Relaxed surfaces of Al7Ga5O17 (Cm)

Miller indices refer to the conventional cell with roughly a = 9.8 Å, b = 5.7 Å, c = 12.0 Å, beta = 105.5°. A slab's termination, or an adsorbate's site, needn't be the most stable one. Unless it was free, the lattice is the bulk crystal's, which may come from another functional.

A (001) slab (14 Al, 10 Ga and 34 O atoms), relaxed in r2SCAN with the first 28 atoms held:
58
Lattice="5.6674 0 0 0.0124 9.8091 0 0 0 25.5395" pbc="T T F"
O 2.746 4.85 11.193
O 5.586 9.755 11.193
O 2.743 0.079 11.332
O 1.443 2.334 11.332
O 5.583 4.983 11.332
O 4.283 7.239 11.332
O 4.039 2.328 11.351
O 1.211 7.233 11.351
Ga 5.577 3.215 11.943
Ga 2.749 8.12 11.943
Al 2.732 1.575 12.511
Al 5.572 6.48 12.511
Ga 2.739 4.846 13.091
Ga 5.579 9.751 13.091
O 1.437 0.828 13.64
O 4.277 5.733 13.64
O 4.025 0.823 13.653
O 2.729 3.071 13.653
O 1.198 5.727 13.653
O 5.569 7.976 13.653
O 5.577 3.215 13.809
O 2.749 8.12 13.809
Al 1.306 2.396 14.951
Al 4.151 2.393 14.957
Al 5.567 4.834 14.951
Al 1.324 7.298 14.957
Al 4.145 7.3 14.951
Al 2.74 9.738 14.951
Ga 5.538 9.333 7.367
Ga 2.729 7.965 7.912
Ga 5.581 3.239 8.822
O 1.24 8.962 9.141
O 4.271 8.971 9.135
O 5.577 1.497 9.155
O 1.413 4.086 9.166
O 4.082 4.084 9.173
O 2.744 6.487 9.225
O 2.746 1.591 9.292
O 5.583 6.483 9.271
Al 1.357 0.696 10.044
Al 1.363 5.738 10.033
Al 4.129 5.742 10.026
Al 4.132 0.698 10.054
Al 2.745 3.217 10.094
Al 5.586 8.116 10.064
O 2.728 1.573 15.718
O 5.565 1.563 15.844
O 4.207 3.999 15.774
O 2.733 6.531 15.752
O 5.526 6.499 15.839
O 1.36 8.902 15.772
O 4.095 8.877 15.787
O 1.326 4.052 15.852
Ga 2.831 4.887 16.604
Ga 5.57 9.659 16.601
Ga 4.58 7.073 17.722
O 3.621 5.655 18.111
O 5.354 8.592 18.122

A (001) slab (7 Al, 5 Ga and 17 O atoms), relaxed in r2SCAN with the first 10 atoms held:
29
Lattice="5.6612 0 0 2.8306 4.9099 0 0 0 24.0544" pbc="T T F"
Ga 2.831 1.527 10.458
Al 5.661 3.154 11.026
Ga 2.831 4.793 11.606
O 5.661 1.659 12.154
O 4.364 3.898 12.168
O 6.959 3.898 12.168
O 2.831 1.527 12.324
Al 1.423 2.328 13.465
Al 4.238 2.328 13.465
Al 5.661 4.792 13.472
Ga 2.831 1.529 7.289
O 1.334 0.66 7.623
O 4.327 0.66 7.623
O 2.831 3.259 7.621
O 5.661 3.163 7.748
Al 5.661 1.533 8.567
Al 4.252 3.978 8.569
Al 7.07 3.978 8.569
O 2.831 4.798 9.64
O 4.355 2.407 9.781
O 6.967 2.407 9.781
O 5.661 4.672 9.786
O 1.43 0.704 14.237
O 4.231 0.704 14.237
O 5.661 3.147 14.196
O 2.831 3.128 14.253
Ga 2.831 4.784 15.111
O 2.831 4.809 16.871
Ga 5.661 1.035 18.252

A (11-1) slab (21 Al, 15 Ga and 51 O atoms), relaxed in r2SCAN with the first 29 atoms held:
87
Lattice="5.6674 0 0 0.116 12.0692 0 0 0 27.2322" pbc="T T F"
O 2.827 3.502 11.684
O 5.675 3.391 11.865
O 1.46 10.88 12.142
Ga 2.827 1.707 12.199
Al 1.431 4.825 12.156
Al 4.252 4.832 12.156
O 4.409 10.906 12.157
Ga 0.661 8.634 12.309
O 2.841 5.836 12.683
O 5.68 5.79 12.737
Al 5.771 11.999 12.714
O 1.293 1.363 13.215
O 4.365 1.384 13.215
Ga 2.963 10.428 13.174
O 2.489 8.691 13.389
Al 5.672 2.707 13.618
O 1.299 3.998 14.024
O 4.378 4.012 14.026
Ga 2.846 7.037 14.078
Al 5.676 5.506 14.526
O 5.772 11.666 14.503
O 2.956 11.602 14.579
Ga 2.837 3.716 15.028
Al 1.412 0.565 15.079
Al 4.247 0.604 15.062
O 1.396 6.529 15.093
O 4.305 6.579 15.085
O 5.66 1.986 15.382
O 2.83 1.89 15.549
Ga 2.967 8.144 6.495
O 5.66 2.17 7.005
O 2.828 2.174 7.193
O 1.649 9.538 7.337
O 4.242 9.587 7.306
Al 1.422 3.323 7.616
Al 4.236 3.324 7.615
Ga 5.653 0.529 7.718
O 5.664 4.441 7.823
O 2.83 4.452 8.018
Al 2.938 10.497 8.075
Ga 0.098 9.079 8.273
O 1.682 12.053 8.42
O 4.196 12.056 8.43
O 5.666 7.352 8.611
Al 2.827 1.338 8.861
O 1.506 2.607 9.349
Ga 5.672 5.729 9.264
O 4.146 2.609 9.353
Al 2.836 4.241 9.823
O 0.112 10.275 9.756
O 2.935 10.284 9.834
Ga 5.661 2.349 10.387
O 1.417 5.18 10.353
O 4.262 5.17 10.352
Al 4.364 11.239 10.384
Al 1.516 11.274 10.364
O 2.817 0.617 10.639
O 5.657 0.513 10.804
O 5.665 4.902 16.375
O 2.776 4.787 16.537
O 1.408 0.202 16.916
O 4.218 0.179 16.907
Ga 5.635 3.112 16.852
Al 4.359 6.242 16.854
Al 1.506 6.264 16.869
Al 2.824 1.24 17.433
O 0.109 7.269 17.426
O 2.971 7.25 17.404
O 4.092 2.748 17.807
O 1.502 2.791 17.831
Ga 5.773 11.79 18.034
Ga 3.279 9.978 18.131
Al 2.786 4.108 18.295
O 4.104 5.323 18.548
O 5.328 10.031 18.585
O 1.601 5.502 18.783
Ga 0.334 8.297 19.009
O 2.81 1.038 19.249
Al 3.081 6.89 19.188
O 5.649 1.043 19.434
Al 1.387 2.233 19.613
Al 4.234 2.232 19.603
Ga 5.602 5.298 19.636
O 1.964 8.092 19.783
O 2.814 3.341 19.995
O 4.803 7.102 20.003
O 5.639 3.443 20.094
